Relaxed surfaces of MgZn4S5 (Cmc21)

Miller indices refer to the conventional cell with roughly a = 19.3 Å, b = 6.7 Å, c = 6.3 Å. A slab's termination, or an adsorbate's site, needn't be the most stable one. Unless it was free, the lattice is the bulk crystal's, which may come from another functional.

A (100) slab (4 Mg, 20 S and 16 Zn atoms), relaxed in r2SCAN with the first 16 atoms held:
40
Lattice="6.2861 0 0 0 6.6628 0 0 0 31.7551" pbc="T T F"
Mg 0.002 1.133 12.941
S 3.848 1.201 12.941
S 0.705 5.461 12.941
Mg 3.145 5.53 12.941
Zn 3.139 2.234 14.92
Zn 6.282 4.429 14.92
S 0.803 2.243 14.959
S 3.946 4.42 14.959
Zn 0 1.113 16.836
S 3.94 1.09 16.796
Zn 3.143 5.55 16.836
S 0.797 5.572 16.796
S 0.797 2.241 18.722
Zn 3.143 2.219 18.683
Zn 0 4.444 18.683
S 3.94 4.422 18.722
S 0.756 2.17 7.063
S 3.899 4.493 7.063
Zn 2.894 2.562 7.623
Zn 6.037 4.101 7.623
Zn 0.001 1.117 8.972
Zn 3.144 5.545 8.972
S 3.924 1.1 9.075
S 0.781 5.563 9.075
S 0.789 2.229 10.91
S 3.932 4.433 10.91
Zn 3.131 2.238 10.978
Zn 6.274 4.424 10.978
S 3.933 1.109 20.581
Zn 6.273 1.084 20.575
S 0.79 5.554 20.581
Zn 3.13 5.579 20.575
S 0.708 2.105 22.565
Mg 3.162 2.219 22.65
Mg 0.019 4.443 22.65
S 3.851 4.558 22.565
Zn 6.007 0.726 24.13
Zn 2.864 5.937 24.13
S 3.895 1.174 24.702
S 0.752 5.489 24.702

A (100) slab (4 Mg, 20 S and 16 Zn atoms), relaxed in r2SCAN:
40
Lattice="6.2861 0 0 0 6.6628 0 0 0 31.7457" pbc="T T F"
S 0.772 2.167 7.088
S 3.915 4.496 7.088
Zn 2.915 2.559 7.607
Zn 6.058 4.104 7.607
Zn 0.022 1.106 8.996
S 3.954 1.097 9.033
S 0.811 5.566 9.033
Zn 3.165 5.556 8.996
S 0.735 2.126 11.026
S 3.878 4.537 11.026
Mg 3.18 2.193 11.084
Mg 0.037 4.469 11.084
Zn 0.04 1.106 13.017
Zn 3.183 5.557 13.017
S 3.989 1.082 13.084
S 0.846 5.581 13.084
S 0.837 2.244 14.903
S 3.98 4.419 14.903
Zn 3.182 2.217 14.958
Zn 0.039 4.446 14.958
Zn 0.039 1.115 16.788
S 3.98 1.088 16.843
Zn 3.182 5.548 16.788
S 0.837 5.575 16.843
S 0.846 2.25 18.661
Zn 3.183 2.225 18.729
Zn 0.04 4.437 18.729
S 3.989 4.413 18.661
Mg 0.037 1.138 20.662
S 3.878 1.205 20.72
S 0.735 5.458 20.72
Mg 3.18 5.525 20.662
S 0.811 2.234 22.713
Zn 3.165 2.225 22.749
Zn 0.022 4.438 22.749
S 3.954 4.429 22.713
Zn 6.058 0.773 24.139
Zn 2.915 5.89 24.139
S 3.915 1.164 24.657
S 0.772 5.498 24.657

A (110) slab (4 Mg, 20 S and 16 Zn atoms), relaxed in r2SCAN:
40
Lattice="6.2861 0 0 0 10.196 0 0 0 26.1745" pbc="T T F"
S 3.92 0.054 7.034
S 0.801 2.29 7.613
Zn 6.033 0.312 7.682
Zn 2.952 1.805 8.029
S 3.932 6.389 8.296
Mg 3.229 8.654 8.731
S 0.751 8.73 8.788
Zn 6.023 6.682 8.939
S 3.978 2.928 9.749
Zn 0.05 2.961 9.687
Zn 3.202 5.138 10.065
S 0.838 5.122 10.185
Mg 0.061 9.508 11.032
S 3.896 9.485 10.996
Zn 3.198 1.495 11.429
S 0.854 1.574 11.425
S 3.986 5.819 12.196
Zn 0.044 5.78 12.306
S 0.861 7.939 12.702
Zn 3.206 7.976 12.654
Zn 0.063 2.22 13.521
S 4.004 2.257 13.472
Zn 3.187 4.416 13.868
S 0.843 4.377 13.979
S 3.997 8.622 14.75
Zn 0.055 8.701 14.745
Mg 3.204 0.688 15.143
S 0.753 0.711 15.178
S 3.981 5.074 15.989
Zn 0.059 5.058 16.109
S 0.835 7.268 16.426
Zn 3.193 7.235 16.488
Zn 2.88 3.514 17.236
Mg 0.086 1.542 17.444
S 3.894 1.466 17.387
S 0.788 3.807 17.878
Zn 6.095 8.391 18.145
Zn 2.89 9.884 18.493
S 3.944 7.906 18.561
S 0.777 10.142 19.141

A (310) slab (6 Mg, 30 S and 24 Zn atoms), relaxed in r2SCAN with the first 24 atoms held:
60
Lattice="6.2861 0 0 0 13.8832 0 0 0 27.9793" pbc="T T F"
Mg 0.002 12.3 11.522
S 3.848 12.35 11.57
S 0.797 4.289 11.829
Zn 3.143 4.3 11.785
S 3.946 2.184 12.352
Zn 6.282 2.164 12.385
S 0.797 8.024 12.755
Zn 3.143 7.981 12.767
Zn 0 5.903 13.33
S 3.94 5.859 13.342
S 0.803 11.699 13.745
Zn 3.139 11.72 13.712
Zn 0 9.583 14.312
S 3.94 9.594 14.268
S 0.705 1.533 14.527
Mg 3.145 1.583 14.575
Zn 6.282 13.299 15.235
S 3.946 13.267 15.257
S 0.803 5.413 15.465
Zn 3.139 5.38 15.487
Mg 0.002 3.214 16.147
S 3.848 3.263 16.195
Zn 3.143 9.097 16.409
S 0.797 9.086 16.453
S 0.727 13.458 7.115
S 3.884 11.219 7.652
Zn 2.866 13.209 7.699
S 0.717 3.293 8.01
Zn 6.017 11.716 8.111
Zn 0.049 1.191 8.635
Zn 2.823 3.08 8.628
S 3.937 1.095 8.727
S 0.73 6.939 8.966
Zn 0.077 4.818 9.614
S 3.957 4.797 9.637
Zn 2.848 6.787 9.565
S 0.688 10.615 9.896
Mg 3.142 10.669 9.884
Zn 0.014 8.427 10.549
S 3.943 8.473 10.624
S 0.788 0.623 10.829
Zn 3.124 0.575 10.896
S 3.922 6.969 17.021
Zn 6.26 6.973 16.977
S 0.8 12.816 17.365
Zn 3.163 12.857 17.437
Zn 0.008 10.697 18.019
S 3.93 10.677 17.952
Zn 5.993 0.611 18.443
S 0.806 2.616 18.395
Zn 3.208 2.615 18.416
S 3.865 0.477 19.012
S 0.69 6.359 19.164
Mg 3.164 6.311 19.313
Zn 5.941 4.331 19.366
Zn 2.879 9.742 19.774
S 3.858 4.119 20.03
S 0.764 10.364 20.161
Mg 6.016 8.25 20.357
S 3.743 8.033 20.925

A (530) slab (12 Mg, 60 S and 48 Zn atoms), relaxed in r2SCAN:
120
Lattice="6.2861 0 0 0 33.3645 0 0 0 24.0992" pbc="T T F"
S 3.944 22.29 7.033
S 0.672 31.138 7.02
S 3.822 8.814 7.138
S 0.819 11.297 7.07
S 3.963 15.457 7.144
S 3.962 28.689 7.134
S 3.955 2.192 7.153
S 0.816 4.562 7.189
S 0.816 17.794 7.153
S 0.809 24.589 7.185
Mg 2.954 30.793 7.522
Mg 6.118 9.201 7.574
Zn 2.923 10.81 7.649
Zn 6.068 22.643 7.63
Zn 6.08 2.636 7.713
Zn 2.948 4.118 7.732
Zn 6.091 15.87 7.718
Zn 2.949 17.376 7.697
Zn 2.957 24.19 7.69
Zn 6.076 29.184 7.674
Zn 0.062 12.25 9.019
Mg 3.198 21.119 9.012
Zn 3.205 1.175 9.09
Zn 0.07 5.543 9.145
Zn 3.195 7.763 9.095
S 3.989 12.244 9.098
Zn 3.204 14.451 9.076
Zn 0.055 18.856 9.053
S 0.742 21.107 9.058
Zn 0.059 25.612 9.11
Zn 3.206 27.779 9.103
Mg 0.039 32.27 9.056
S 0.847 1.216 9.173
S 3.99 5.557 9.191
S 0.843 7.745 9.217
S 0.842 14.459 9.209
S 3.987 18.809 9.158
S 3.985 25.571 9.211
S 0.84 27.821 9.203
S 3.873 32.286 9.196
S 3.996 2.291 11.016
S 0.763 11.078 10.97
S 3.986 15.542 11.046
S 0.843 17.809 11.041
S 3.975 28.904 11.048
Zn 0.052 2.264 11.122
S 0.847 4.475 11.11
Zn 3.201 4.492 11.133
Zn 0.051 8.844 11.125
S 3.994 8.796 11.067
Mg 3.206 11.107 11.122
Zn 0.053 15.599 11.12
Zn 3.197 17.754 11.109
Mg 0.053 22.241 11.122
S 3.89 22.264 11.095
Zn 3.182 24.509 11.143
S 0.841 24.552 11.074
Zn 0.041 28.889 11.144
S 0.832 31.095 11.082
Zn 3.177 31.109 11.124
S 0.747 1.087 13.004
Mg 3.196 1.111 12.977
Zn 0.054 5.598 12.99
Zn 3.196 7.753 12.98
Mg 0.063 12.245 12.977
Zn 3.194 14.508 12.974
S 0.851 14.555 13.033
Zn 0.058 18.86 12.966
S 3.99 18.877 12.989
Zn 3.195 21.088 12.977
Zn 0.034 25.607 12.975
S 3.975 25.621 13.017
Zn 3.184 27.827 12.955
Zn 0.039 32.207 12.957
S 3.984 32.165 13.026
S 3.986 5.543 13.058
S 0.843 7.81 13.053
S 3.906 12.274 13.129
S 0.853 21.061 13.083
S 0.832 27.813 13.051
S 0.844 4.543 14.942
S 3.985 8.893 14.89
S 3.986 15.607 14.882
S 0.847 17.795 14.909
S 3.99 22.136 14.926
S 0.73 24.431 14.903
S 3.983 28.896 14.897
S 0.842 31.146 14.889
S 3.885 2.245 15.041
Zn 3.198 4.496 15.046
Zn 0.061 8.901 15.024
S 0.846 11.108 15.001
Zn 0.052 15.588 15.005
Zn 3.213 17.809 14.954
Zn 0.062 22.177 15.009
Mg 3.182 24.446 15.043
Zn 0.062 28.937 14.996
Zn 3.203 31.104 14.989
Mg 0.055 2.233 15.087
Zn 3.205 11.101 15.08
Zn 6.092 5.975 16.402
Zn 2.948 7.482 16.382
Zn 6.091 19.234 16.367
Zn 2.937 20.715 16.386
Zn 2.933 27.533 16.425
Zn 6.1 32.526 16.409
Zn 2.925 0.709 16.469
Zn 6.066 12.542 16.451
Mg 2.975 14.151 16.525
Mg 6.097 25.923 16.577
S 3.959 5.558 16.946
S 3.959 18.79 16.91
S 0.812 21.16 16.947
S 3.952 32.128 16.915
S 0.82 7.895 16.955
S 3.962 12.055 17.029
S 0.679 14.538 16.961
S 0.819 28.027 16.965
S 0.801 1.062 17.067
S 3.815 25.579 17.079
